Relaxed point defects in RbBiO3 (R-3)

Each is one defect in a periodic cell, named by the atoms that it adds and removes. Nearby atoms may have rearranged, and its site needn't be the most stable one. Unless it was free, the lattice is the bulk crystal's, which may come from another functional.

One O vacancy (Bi12O35Rb12, charge +1, atomic moments summing to 0.8 μB), loosely relaxed in r2SCAN:
59
Lattice="-2.8683 -8.2801 6.4497 -8.6049 1.656 6.4497 -8.6049 -1.656 -6.4497" pbc="T T T"
O -10.524 -1.342 -4.522
Bi -8.835 -1.807 -3.421
O -12.671 -1.325 -1.981
O -9.817 -6.265 -1.922
O -8.884 -3.295 -1.912
Rb -5.869 -3.23 -0.553
Rb -11.425 -3.364 -0.542
Rb -2.899 -1.815 0.457
Rb -14.291 -1.616 0.537
Rb -11.391 -6.721 0.582
Rb -8.706 -1.587 0.561
O -8.052 -6.489 1.88
O -16.743 -1.817 1.931
O -13.755 -6.704 2.006
O -16.067 -4.691 2.024
O -10.339 -4.549 1.964
O -4.574 -4.517 1.967
O -13.162 -3.683 1.961
O -7.41 -3.531 1.976
O -10.984 -1.69 1.963
O -5.195 -1.638 1.974
O -7.477 0.397 2
O -10.223 -8.794 2.329
Bi -14.3 -5.004 3.15
Bi -8.599 -4.831 3.131
Bi -8.411 -8.092 3.167
Bi -2.887 -4.972 3.199
Bi -11.44 -0.017 3.162
Bi -5.753 0.016 3.171
Bi -14.405 -8.275 3.297
Bi -17.175 -3.413 3.318
Bi -11.507 -3.307 3.263
Bi -5.713 -3.27 3.272
O -12.634 -8.756 4.423
O -9.098 -6.508 4.417
O -12.632 -4.648 4.437
O -6.919 -4.591 4.415
O -9.762 -3.61 4.434
O -12.113 -1.631 4.405
O -6.929 -8.763 4.516
O -14.807 -6.595 4.496
O -3.41 -6.599 4.499
O -15.425 -3.732 4.459
O -4.024 -3.713 4.488
O -6.239 -1.609 4.471
O -9.802 0.324 4.477
Rb -17.142 -6.625 5.885
Rb -11.483 -6.635 5.9
Rb -5.787 -6.616 5.948
Rb -8.541 -1.663 5.949
Rb -14.249 -4.937 6.944
Rb -8.671 -4.943 6.923
O -15.922 -7.763 8.337
O -13.131 -6.963 8.462
O -7.495 -6.869 8.493
O -10.965 -4.988 8.462
O -10.272 -2.018 8.505
Bi -11.477 -6.617 9.761
O -9.763 -7.015 10.943

One Bi vacancy (Bi11O36Rb12, charge -5), relaxed in r2SCAN:
59
Lattice="-2.8683 -8.2801 6.4497 -8.6049 1.656 6.4497 -8.6049 -1.656 -6.4497" pbc="T T T"
O -12.774 -1.244 -1.98
O -9.159 -3.802 -1.521
O -6.615 -0.948 -1.53
Rb -5.744 -3.268 -0.525
Rb -11.559 -3.17 -0.513
Rb -8.614 -1.73 0.202
Rb -11.485 -6.854 0.509
Rb -2.607 -1.538 0.587
Rb -14.664 -1.484 0.655
O -13.357 -9.258 1.77
O -16.994 -1.889 1.836
O -9.928 -8.486 1.868
O -13.748 -6.535 1.952
O -10.326 -4.709 1.985
O -16.153 -4.635 1.995
O -4.718 -4.614 2.026
O -13.174 -3.528 1.987
O -7.423 -3.519 2.007
O -10.786 -1.764 2.025
O -5.079 -1.628 2.024
O -13.147 0.241 2.033
O -7.483 0.332 1.972
O -7.727 -6.596 2.115
Bi -8.526 -4.957 3.131
Bi -2.923 -5.015 3.138
Bi -14.393 -4.946 3.1
Bi -5.725 0.106 3.147
Bi -11.457 -3.373 3.246
Bi -11.446 -0.074 3.158
Bi -14.211 -8.295 3.307
Bi -17.286 -3.227 3.309
Bi -5.726 -3.216 3.289
Bi -8.6 -8.315 3.358
O -18.384 -4.921 4.283
O -6.674 -8.599 4.38
O -3.604 -6.648 4.369
O -14.913 -6.545 4.376
O -12.6 -4.709 4.387
O -9.725 -3.679 4.408
O -15.391 -3.642 4.394
O -6.312 -1.532 4.434
O -9.72 0.228 4.411
O -8.984 -6.469 4.494
O -6.942 -4.414 4.516
O -3.999 -3.664 4.456
O -11.991 -1.692 4.464
O -13.007 -8.685 4.867
Rb -11.35 -6.842 5.764
Rb -8.586 -1.768 5.94
Rb -17.06 -6.606 5.955
Rb -5.94 -6.512 5.952
Rb -14.154 -5.025 6.862
Rb -8.763 -4.921 6.991
O -11.128 -5.059 8.329
O -13.139 -7.083 8.371
O -10.432 -2.093 8.395
O -7.515 -6.782 8.498
Bi -11.528 -6.661 9.677
O -9.816 -6.896 10.875

One Bi vacancy (Bi11O36Rb12, charge -4, atomic moments summing to 0.8 μB), loosely relaxed in r2SCAN:
59
Lattice="-2.8683 -8.2801 6.4497 -8.6049 1.656 6.4497 -8.6049 -1.656 -6.4497" pbc="T T T"
O -12.763 -1.224 -1.986
O -9.208 -3.721 -1.593
O -6.665 -0.958 -1.565
Rb -5.736 -3.256 -0.529
Rb -11.598 -3.182 -0.499
Rb -8.621 -1.729 0.233
Rb -11.487 -6.83 0.521
Rb -2.643 -1.562 0.577
Rb -14.657 -1.485 0.661
O -13.311 -9.285 1.8
O -9.952 -8.506 1.868
O -17.012 -1.855 1.859
O -13.793 -6.542 1.951
O -10.326 -4.703 1.994
O -16.134 -4.577 1.987
O -4.701 -4.611 2.02
O -13.179 -3.534 2.002
O -7.419 -3.53 2.014
O -10.801 -1.761 2.024
O -5.081 -1.636 2.026
O -13.144 0.261 2.024
O -7.47 0.33 1.967
O -7.756 -6.605 2.105
Bi -8.526 -4.961 3.142
Bi -2.919 -5.02 3.138
Bi -14.387 -4.929 3.121
Bi -5.726 0.085 3.149
Bi -11.448 -0.068 3.158
Bi -14.264 -8.267 3.282
Bi -8.606 -8.312 3.344
Bi -11.45 -3.37 3.257
Bi -17.304 -3.252 3.318
Bi -5.72 -3.23 3.294
O -18.383 -4.9 4.305
O -6.711 -8.63 4.402
O -3.577 -6.649 4.374
O -14.904 -6.549 4.397
O -12.613 -4.705 4.394
O -15.43 -3.653 4.418
O -9.725 -3.693 4.425
O -9.726 0.245 4.413
O -8.965 -6.481 4.504
O -6.931 -4.431 4.519
O -3.99 -3.675 4.455
O -11.981 -1.691 4.467
O -6.285 -1.54 4.45
O -12.95 -8.691 4.769
Rb -11.334 -6.822 5.772
Rb -5.909 -6.535 5.922
Rb -8.594 -1.75 5.921
Rb -17.075 -6.604 5.969
Rb -14.167 -5.019 6.881
Rb -8.725 -4.912 6.996
O -11.101 -5.058 8.334
O -13.134 -7.081 8.371
O -10.409 -2.102 8.395
O -7.479 -6.837 8.457
Bi -11.518 -6.663 9.673
O -9.796 -6.902 10.863

One interstitial Bi atom (Bi13O36Rb12, charge +5), loosely relaxed in r2SCAN:
61
Lattice="-2.8683 -8.2801 6.4497 -8.6049 1.656 6.4497 -8.6049 -1.656 -6.4497" pbc="T T T"
O -10.25 -1.236 -4.568
Bi -8.647 -1.567 -3.329
O -9.207 -3.215 -2.149
O -6.656 -1.69 -2.137
O -12.592 -1.374 -2.112
O -9.806 -6.235 -1.929
Rb -11.426 -3.353 -0.514
Rb -5.788 -3.363 0.011
Rb -14.291 -1.602 -0.013
Rb -11.455 -6.68 0.493
Rb -8.653 -1.613 0.511
Rb -2.9 -1.564 0.453
O -13.79 -6.632 1.939
O -7.438 0.434 1.875
O -8.003 -6.643 2.016
O -10.376 -4.644 2.032
O -5.133 -1.758 2.038
O -10.235 -8.545 2.121
O -16.183 -4.657 2.135
O -4.715 -4.657 2.148
O -7.487 -3.592 2.11
O -13.424 -3.28 2.134
O -10.871 -1.752 2.146
O -16.195 -1.651 2.124
O -13.384 -0.039 2.157
Bi -5.707 -0.014 3.022
Bi -14.4 -5.07 3.134
Bi -14.352 -8.305 3.22
Bi -2.941 -4.985 3.216
Bi -8.596 -4.941 3.227
Bi -14.341 -1.657 3.223
Bi -11.339 0.019 3.154
Bi -8.545 -8.179 3.313
Bi -11.432 -3.401 3.325
Bi -17.346 -3.33 3.292
Bi -5.768 -3.294 3.426
O -6.764 -8.592 4.314
O -12.711 -4.703 4.327
O -15.301 -3.273 4.29
O -12.488 -1.661 4.323
O -12.571 -8.605 4.415
O -14.941 -6.604 4.434
O -6.345 -1.55 4.408
O -9.725 0.277 4.432
O -3.3 -6.652 4.501
O -9.154 -6.615 4.508
O -7.028 -4.551 4.587
O -9.829 -3.731 4.566
O -4.037 -3.743 4.572
Rb -5.69 -6.547 5.887
Rb -17.267 -6.604 5.954
Rb -11.493 -6.568 5.953
Rb -8.577 -1.746 5.994
Rb -14.283 -4.984 6.945
Rb -8.654 -5.044 7.009
O -7.314 -7.039 8.31
O -13.142 -7.012 8.376
O -11.043 -4.937 8.396
O -10.355 -1.931 8.464
Bi -11.402 -6.604 9.68
O -9.628 -6.93 10.748

One interstitial Bi atom (Bi13O36Rb12, charge +3), loosely relaxed in r2SCAN:
61
Lattice="-2.8683 -8.2801 6.4497 -8.6049 1.656 6.4497 -8.6049 -1.656 -6.4497" pbc="T T T"
O -10.458 -1.283 -4.458
Bi -8.652 -1.608 -3.37
O -9.818 -6.162 -2.188
O -6.888 -1.287 -2.173
O -9.182 -3.269 -2.119
O -12.623 -1.116 -1.881
Rb -11.58 -3.258 -0.561
Rb -5.879 -3.401 -0.497
Rb -11.258 -6.333 0.61
Rb -2.721 -1.826 0.554
Rb -8.819 -1.719 0.553
Rb -14.238 -1.5 0.676
O -10.358 -8.631 1.823
O -16.808 -1.679 1.82
O -8.321 -6.384 1.937
O -16.112 -4.752 1.925
O -4.568 -4.544 1.944
O -13.671 -6.606 2.01
O -13.097 -3.594 2.05
O -5.061 -1.616 2.127
O -11.057 -1.526 2.085
O -7.452 0.196 2.148
O -10.287 -4.235 2.215
O -7.401 -3.521 2.154
Bi -8.706 -8.117 3.084
Bi -2.886 -5.003 3.085
Bi -17.178 -3.254 3.15
Bi -14.236 -4.931 3.162
Bi -11.555 0.214 3.151
Bi -14.325 -8.19 3.287
Bi -8.635 -4.812 3.364
Bi -5.693 -3.269 3.363
Bi -5.66 0.039 3.351
Bi -11.526 -3.089 3.485
O -6.945 -8.351 4.307
O -3.283 -6.606 4.341
O -15.488 -3.625 4.277
O -12.58 -8.631 4.414
O -9.3 -6.524 4.432
O -14.755 -6.49 4.491
O -3.957 -3.779 4.452
O -12.162 -1.367 4.514
O -9.935 0.499 4.5
O -6.952 -4.505 4.622
O -12.735 -4.389 4.604
O -6.964 1.164 4.602
O -5.965 -1.617 4.65
O -9.8 -3.631 4.848
Rb -17.26 -6.576 5.749
Rb -8.383 -1.296 5.716
Rb -11.71 -6.541 5.895
Rb -5.496 -6.471 5.964
Rb -8.576 -8.187 6.466
Rb -14.533 -4.967 7.038
Bi -9.016 -4.252 7.22
O -10.052 -2.472 8.037
O -16.01 -7.571 8.269
O -13.07 -6.878 8.417
O -10.671 -5.056 8.402
O -7.575 -6.698 8.604
Bi -11.45 -6.72 9.748

One interstitial Bi atom (Bi13O36Rb12, charge +4, atomic moments summing to 0.8 μB), loosely relaxed in r2SCAN:
61
Lattice="-2.8683 -8.2801 6.4497 -8.6049 1.656 6.4497 -8.6049 -1.656 -6.4497" pbc="T T T"
O -10.254 -1.23 -4.557
Bi -8.638 -1.57 -3.319
O -9.205 -3.216 -2.119
O -6.711 -1.595 -2.106
O -12.594 -1.381 -2.112
O -9.822 -6.233 -1.937
Rb -11.43 -3.357 -0.502
Rb -5.781 -3.378 -0.016
Rb -14.298 -1.589 0.013
Rb -11.469 -6.679 0.502
Rb -8.649 -1.61 0.5
Rb -2.888 -1.559 0.454
O -13.804 -6.636 1.944
O -7.429 0.429 1.878
O -7.993 -6.632 2.022
O -10.371 -4.653 2.03
O -5.136 -1.762 2.032
O -10.228 -8.558 2.092
O -16.185 -4.653 2.106
O -4.721 -4.668 2.149
O -7.485 -3.585 2.109
O -13.369 -3.371 2.105
O -10.874 -1.751 2.116
O -16.311 -1.661 2.1
O -13.326 0.059 2.13
Bi -5.703 -0.015 3.026
Bi -14.407 -5.06 3.139
Bi -14.347 -8.302 3.223
Bi -2.939 -4.982 3.214
Bi -8.601 -4.942 3.223
Bi -14.342 -1.655 3.224
Bi -11.341 0.011 3.16
Bi -8.539 -8.189 3.309
Bi -11.44 -3.397 3.317
Bi -17.344 -3.323 3.287
Bi -5.771 -3.293 3.42
O -6.762 -8.596 4.342
O -15.358 -3.371 4.316
O -12.371 -1.65 4.349
O -12.578 -8.595 4.416
O -14.952 -6.615 4.429
O -12.719 -4.689 4.356
O -6.341 -1.546 4.413
O -9.708 0.281 4.431
O -9.14 -6.61 4.503
O -3.306 -6.649 4.498
O -7.026 -4.545 4.585
O -9.825 -3.737 4.555
O -4.045 -3.738 4.568
Rb -11.478 -6.569 5.943
Rb -5.694 -6.546 5.888
Rb -17.269 -6.583 5.955
Rb -8.587 -1.752 5.993
Rb -14.281 -5.007 6.943
Rb -8.649 -5.045 7.008
O -7.316 -7.045 8.311
O -13.126 -7.015 8.384
O -11.037 -4.942 8.398
O -10.37 -1.936 8.464
Bi -11.403 -6.609 9.682
O -9.621 -6.921 10.748

O in place of one Rb atom (Bi12O37Rb11, charge +1), loosely relaxed in r2SCAN:
60
Lattice="-2.8683 -8.2801 6.4497 -8.6049 1.656 6.4497 -8.6049 -1.656 -6.4497" pbc="T T T"
O -10.451 -1.286 -4.548
Bi -8.672 -1.621 -3.413
O -9.626 -6.33 -2.131
O -9.08 -3.3 -2.145
O -7.021 -1.218 -2.121
O -12.741 -1.17 -1.974
Rb -6.074 -3.138 -0.455
Rb -11.088 -2.901 -0.428
Rb -11.491 -6.398 0.469
Rb -2.842 -1.788 0.467
Rb -14.261 -1.721 0.553
O -7.745 -1.799 1.524
O -15.945 -4.48 1.83
O -16.739 -1.619 1.806
O -10.367 -8.52 1.879
O -13.892 -6.667 1.869
O -13.053 -3.703 1.948
O -13.266 0.487 1.903
O -8.078 -6.492 1.956
O -10.31 -4.458 1.997
O -4.586 -4.652 2.061
O -4.963 -1.732 2.081
O -10.943 -1.627 2.105
O -7.509 -3.016 2.306
O -7.706 -0.641 2.336
Bi -14.299 -4.971 3.09
Bi -2.742 -4.962 3.133
Bi -17.11 -3.283 3.137
Bi -14.408 -8.248 3.195
Bi -8.704 -8.193 3.187
Bi -8.707 -4.913 3.212
Bi -5.676 -0.095 3.178
Bi -11.645 0.006 3.185
Bi -11.516 -3.278 3.353
Bi -5.507 -3.285 3.395
O -14.957 -6.56 4.349
O -6.889 -4.624 4.266
O -15.381 -3.618 4.329
O -12.716 -8.694 4.353
O -7.026 -8.624 4.42
O -9.202 -6.539 4.443
O -12.593 -4.771 4.4
O -3.74 -3.589 4.444
O -3.407 -6.467 4.54
O -9.772 -3.637 4.527
O -12.225 -1.623 4.476
O -5.993 -1.655 4.613
O -10.03 0.477 4.579
Rb -17.304 -6.757 5.837
Rb -8.504 -1.527 5.758
Rb -5.841 -6.657 5.928
Rb -11.39 -7.177 6.118
Rb -14.299 -4.986 6.83
Rb -8.677 -4.833 6.954
O -10.178 -2.149 8.282
O -7.575 -6.989 8.385
O -13.239 -6.959 8.488
O -10.964 -5.139 8.488
Bi -11.743 -6.527 9.874
O -9.93 -7.142 10.68

O in place of one Rb atom (Bi12O37Rb11, charge +3), loosely relaxed in r2SCAN:
60
Lattice="-2.8683 -8.2801 6.4497 -8.6049 1.656 6.4497 -8.6049 -1.656 -6.4497" pbc="T T T"
O -10.507 -1.35 -4.454
Bi -8.698 -1.647 -3.372
O -9.656 -6.291 -2.13
O -9.034 -3.31 -2.08
O -7.067 -1.184 -2.071
O -12.685 -1.229 -1.895
Rb -6.113 -3.131 -0.503
Rb -11.061 -2.972 -0.392
Rb -11.502 -6.413 0.412
Rb -2.972 -1.808 0.511
Rb -14.329 -1.816 0.564
O -8.728 -1.412 1.694
O -15.906 -4.423 1.803
O -16.743 -1.612 1.839
O -10.389 -8.58 1.872
O -13.847 -6.679 1.907
O -7.992 -6.666 1.961
O -10.212 -4.567 1.996
O -4.551 -4.585 1.979
O -12.946 -3.709 1.99
O -5.232 -1.685 1.987
O -13.241 0.358 1.96
O -7.394 -3.536 2.06
O -8.028 -0.38 2.103
O -9.872 -1.554 2.32
Bi -14.323 -4.994 3.079
Bi -8.485 -4.979 3.147
Bi -2.761 -4.856 3.099
Bi -17.11 -3.27 3.147
Bi -8.773 -8.218 3.196
Bi -14.38 -8.245 3.267
Bi -5.641 -3.328 3.316
Bi -5.597 -0.097 3.266
Bi -11.64 0.203 3.263
Bi -11.424 -3.61 3.413
O -11.929 -1.673 4.116
O -15.362 -3.641 4.321
O -3.806 -3.445 4.335
O -12.694 -8.688 4.412
O -15 -6.561 4.356
O -9.21 -6.512 4.39
O -6.805 -4.686 4.431
O -7.119 -8.635 4.501
O -3.43 -6.371 4.498
O -12.623 -4.887 4.46
O -9.648 -3.678 4.485
O -6.24 -1.661 4.507
O -10.052 0.661 4.623
Rb -8.648 -1.476 5.806
Rb -17.308 -6.744 5.865
Rb -11.384 -6.989 6.02
Rb -5.783 -6.719 6.017
Rb -14.31 -4.933 6.825
Rb -8.601 -4.841 6.956
O -10.15 -2.103 8.261
O -10.978 -5.083 8.448
O -13.212 -6.989 8.451
O -7.568 -6.975 8.479
Bi -11.707 -6.422 9.856
O -9.926 -7.154 10.625

O in place of one Rb atom (Bi12O37Rb11, charge -1), loosely relaxed in r2SCAN:
60
Lattice="-2.8683 -8.2801 6.4497 -8.6049 1.656 6.4497 -8.6049 -1.656 -6.4497" pbc="T T T"
O -10.396 -1.364 -4.562
Bi -8.611 -1.679 -3.46
O -9.057 -3.316 -2.152
O -6.965 -1.297 -2.193
O -9.712 -6.307 -2.071
O -12.619 -1.337 -1.977
Rb -6.288 -3.043 -0.341
Rb -10.873 -2.825 -0.309
Rb -11.472 -6.392 0.44
Rb -14.225 -1.765 0.485
Rb -2.986 -1.801 0.46
O -7.887 -0.719 1.06
O -10.356 -8.566 1.831
O -16.648 -1.714 1.828
O -7.393 0.354 1.798
O -13.782 -6.689 1.946
O -8.104 -6.583 1.945
O -16.012 -4.635 1.915
O -13.253 0.398 1.932
O -4.605 -4.641 2.046
O -13.102 -3.697 2.009
O -10.356 -4.543 2.078
O -7.42 -3.642 2.108
O -5.108 -1.781 2.095
O -10.93 -1.658 2.144
Bi -14.305 -5.006 3.145
Bi -14.339 -8.316 3.215
Bi -8.682 -8.226 3.165
Bi -2.83 -4.968 3.158
Bi -8.634 -4.931 3.217
Bi -17.153 -3.34 3.17
Bi -5.667 -0.101 3.23
Bi -11.594 0.011 3.214
Bi -5.72 -3.38 3.375
Bi -11.506 -3.294 3.39
O -12.629 -8.742 4.334
O -7.004 -8.606 4.424
O -14.885 -6.636 4.411
O -9.241 -6.587 4.408
O -15.44 -3.683 4.384
O -3.369 -6.57 4.492
O -12.65 -4.711 4.474
O -6.933 -4.687 4.538
O -3.918 -3.655 4.468
O -6.259 -1.695 4.54
O -12.221 -1.623 4.505
O -9.948 0.403 4.548
O -9.77 -3.668 4.553
Rb -11.582 -6.857 5.947
Rb -17.25 -6.685 5.886
Rb -5.703 -6.717 5.949
Rb -8.607 -1.603 5.905
Rb -8.67 -5.019 6.936
Rb -14.341 -4.897 6.9
O -7.44 -7.004 8.443
O -10.969 -5.035 8.443
O -10.243 -2.069 8.358
O -13.29 -6.923 8.503
Bi -11.589 -6.624 9.769
O -9.791 -7.094 10.852

O in place of one Rb atom (Bi12O37Rb11, charge +2, atomic moments summing to 0.9 μB), loosely relaxed in r2SCAN:
60
Lattice="-2.8683 -8.2801 6.4497 -8.6049 1.656 6.4497 -8.6049 -1.656 -6.4497" pbc="T T T"
O -10.514 -1.358 -4.456
Bi -8.699 -1.635 -3.376
O -9.624 -6.295 -2.126
O -9.035 -3.31 -2.096
O -7.082 -1.185 -2.064
O -12.707 -1.247 -1.902
Rb -6.161 -3.101 -0.471
Rb -11.038 -2.954 -0.378
Rb -11.495 -6.409 0.423
Rb -2.97 -1.832 0.505
Rb -14.324 -1.84 0.561
O -8.841 -1.219 1.596
O -15.887 -4.426 1.796
O -16.743 -1.607 1.834
O -10.392 -8.577 1.876
O -13.854 -6.694 1.908
O -8.008 -6.693 1.969
O -10.191 -4.566 2.007
O -4.506 -4.604 1.982
O -12.921 -3.721 1.981
O -5.221 -1.707 1.995
O -13.248 0.321 1.961
O -7.332 -3.645 2.055
O -8.09 -0.214 2.121
O -10.023 -1.425 2.217
Bi -14.303 -4.99 3.078
Bi -2.741 -4.885 3.114
Bi -17.099 -3.271 3.136
Bi -8.76 -8.243 3.205
Bi -8.464 -4.991 3.176
Bi -11.61 0.184 3.23
Bi -14.415 -8.261 3.264
Bi -5.635 -3.367 3.32
Bi -5.636 -0.121 3.257
Bi -11.391 -3.588 3.413
O -11.939 -1.679 4.13
O -15.011 -6.554 4.346
O -15.339 -3.61 4.3
O -3.792 -3.474 4.346
O -12.715 -8.682 4.402
O -9.179 -6.545 4.411
O -7.109 -8.691 4.503
O -3.382 -6.407 4.515
O -12.615 -4.871 4.451
O -6.796 -4.687 4.493
O -9.652 -3.721 4.523
O -6.217 -1.689 4.517
O -10.037 0.635 4.614
Rb -8.638 -1.499 5.784
Rb -17.309 -6.757 5.88
Rb -11.403 -6.974 6.026
Rb -5.762 -6.756 6
Rb -14.349 -4.863 6.811
Rb -8.576 -4.857 6.96
O -10.135 -2.114 8.267
O -7.583 -7 8.469
O -13.301 -6.819 8.496
O -10.931 -5.091 8.457
Bi -11.695 -6.452 9.832
O -9.909 -7.146 10.657

O in place of one Rb atom (Bi12O37Rb11, charge -2, atomic moments summing to 0.8 μB), loosely relaxed in r2SCAN:
60
Lattice="-2.8683 -8.2801 6.4497 -8.6049 1.656 6.4497 -8.6049 -1.656 -6.4497" pbc="T T T"
O -10.448 -1.36 -4.534
Bi -8.676 -1.686 -3.451
O -9.281 -3.307 -2.198
O -7.042 -1.378 -2.154
O -9.716 -6.338 -2.112
O -12.492 -1.415 -1.923
Rb -5.973 -3.132 -0.401
Rb -9.316 -2.093 0.239
Rb -11.511 -6.229 0.414
Rb -14.017 -1.835 0.476
Rb -2.96 -1.754 0.455
O -7.074 -0.325 0.651
O -10.48 -8.489 1.903
O -16.079 -4.639 1.925
O -16.614 -1.695 1.853
O -13.868 -6.713 1.968
O -8.225 -6.57 1.965
O -4.675 -4.717 1.985
O -10.356 -4.417 2.015
O -13.153 -3.823 1.991
O -11.211 -1.641 2.047
O -7.391 -0.222 1.95
O -13.423 0.447 1.969
O -7.47 -3.579 2.076
O -5.004 -1.844 2.15
Bi -2.839 -5.026 3.09
Bi -8.813 -8.203 3.232
Bi -14.396 -5.022 3.164
Bi -8.699 -4.9 3.197
Bi -17.223 -3.32 3.168
Bi -11.709 0.063 3.198
Bi -14.366 -8.321 3.269
Bi -5.721 -3.464 3.336
Bi -11.591 -3.273 3.346
Bi -5.578 -0.208 3.332
O -12.585 -8.613 4.318
O -9.398 -6.527 4.403
O -3.96 -3.789 4.426
O -15.488 -3.626 4.373
O -7.137 -8.583 4.472
O -14.975 -6.631 4.451
O -3.278 -6.599 4.47
O -6.977 -4.781 4.465
O -12.733 -4.661 4.487
O -9.824 -3.612 4.515
O -12.285 -1.623 4.479
O -10.108 0.389 4.533
O -6.864 0.928 4.489
O -6.223 -1.848 4.572
Rb -17.457 -6.781 5.878
Rb -5.627 -6.725 5.918
Rb -8.584 -1.532 5.877
Rb -11.681 -6.671 6.002
Rb -8.622 -5.059 6.919
Rb -14.533 -4.961 6.905
O -10.981 -4.986 8.323
O -10.281 -2.037 8.332
O -13.418 -6.995 8.42
O -7.483 -7.045 8.517
Bi -11.575 -6.702 9.717

O in place of one Bi atom (Bi11O37Rb12, charge +1, atomic moments summing to 1.7 μB), loosely relaxed in r2SCAN:
60
Lattice="-2.8683 -8.2801 6.4497 -8.6049 1.656 6.4497 -8.6049 -1.656 -6.4497" pbc="T T T"
O -10.064 -1.346 -4.976
O -7.635 -2.194 -3.9
O -9.992 -1.163 -3.693
O -12.684 -1.297 -2.001
O -9.819 -6.425 -1.863
O -7.197 -0.672 -1.792
O -8.948 -3.427 -1.714
Rb -5.981 -3.017 -0.734
Rb -11.44 -3.436 -0.539
Rb -2.925 -1.904 0.498
Rb -8.699 -1.712 0.51
Rb -14.116 -1.607 0.5
Rb -11.344 -6.823 0.707
O -10.216 -9.498 1.677
O -4.445 -4.424 1.931
O -7.321 -3.74 1.892
O -16.533 -1.739 1.906
O -11.065 -1.589 1.939
O -5.242 -1.606 1.947
O -8.392 -6.711 2.041
O -13.859 -6.612 2.042
O -10.336 -4.513 1.978
O -13.15 -3.627 2.02
O -7.592 0.358 2.015
O -16.077 -4.554 2.204
O -13.314 0.468 2.193
Bi -5.862 0.002 3.146
Bi -2.834 -4.971 3.227
Bi -8.605 -4.849 3.165
Bi -5.676 -3.277 3.235
Bi -11.52 0.052 3.217
Bi -14.629 -8.109 3.309
Bi -14.278 -4.863 3.274
Bi -11.444 -3.221 3.272
Bi -8.6 -8.154 3.588
Bi -17.208 -3.336 3.582
O -12.524 -4.643 4.439
O -6.909 -4.469 4.425
O -9.667 -3.445 4.376
O -3.493 -6.593 4.485
O -4.028 -3.739 4.494
O -12.095 -1.599 4.455
O -6.207 -1.604 4.46
O -9.803 0.305 4.465
O -6.827 -8.62 4.619
O -14.718 -6.555 4.643
O -8.961 -6.31 4.63
O -15.386 -3.775 4.665
Rb -11.48 -6.711 5.937
Rb -5.847 -6.432 5.921
Rb -17.103 -6.662 6.034
Rb -8.477 -1.551 5.998
Rb -8.693 -4.736 6.985
Rb -14.401 -4.779 7.131
O -7.556 -6.876 8.44
O -13.234 -6.898 8.489
O -10.974 -5 8.471
O -10.175 -1.979 8.599
Bi -11.542 -6.6 9.771
O -9.752 -6.965 10.906

O in place of one Bi atom (Bi11O37Rb12, charge +3), loosely relaxed in r2SCAN:
60
Lattice="-2.8683 -8.2801 6.4497 -8.6049 1.656 6.4497 -8.6049 -1.656 -6.4497" pbc="T T T"
O -7.683 -1.807 -3.498
O -10.095 -2.986 -2.894
O -6.886 -1.506 -2.284
O -9.847 -1.844 -2.073
O -12.703 -1.335 -2.053
O -9.939 -5.96 -1.907
Rb -11.571 -3.481 -0.466
Rb -5.527 -3.382 -0.521
Rb -14.251 -1.571 0.327
Rb -8.496 -1.672 0.509
Rb -11.499 -6.778 0.733
Rb -2.802 -1.385 0.65
O -8.272 -6.709 1.861
O -7.473 -3.77 1.916
O -5.277 -1.763 1.891
O -7.437 0.467 1.867
O -10.138 -9.087 1.997
O -13.955 -6.566 2.026
O -10.432 -4.617 1.986
O -4.619 -4.609 1.982
O -16.122 -4.338 1.971
O -13.181 -3.557 1.997
O -10.826 -1.709 2.002
O -13.018 0.395 1.965
O -15.938 -1.462 2.462
Bi -5.783 -0.084 3.045
Bi -8.698 -5.017 3.117
Bi -8.366 -8.288 3.236
Bi -2.91 -4.893 3.184
Bi -14.43 -4.771 3.173
Bi -5.832 -3.369 3.236
Bi -11.283 -0.007 3.175
Bi -14.655 -8.089 3.322
Bi -11.49 -3.287 3.296
Bi -17.316 -3.161 3.29
O -12.653 -8.92 3.628
O -9.152 -6.749 4.394
O -7.053 -4.66 4.409
O -6.365 -1.643 4.362
O -6.76 -8.689 4.489
O -3.212 -6.545 4.517
O -15.04 -6.425 4.482
O -12.811 -4.49 4.496
O -9.859 -3.892 4.504
O -4.182 -3.779 4.497
O -15.669 -3.601 4.532
O -11.81 -1.584 4.512
O -9.648 0.436 4.466
Rb -17.392 -6.466 5.84
Rb -5.666 -6.485 5.785
Rb -8.715 -1.752 5.845
Rb -11.513 -6.56 5.856
Rb -14.428 -4.981 6.994
Rb -8.557 -4.964 6.978
O -7.3 -7.15 8.273
O -13.073 -6.912 8.438
O -10.893 -4.874 8.433
O -10.294 -1.916 8.403
Bi -11.378 -6.531 9.69
O -9.584 -6.924 10.749
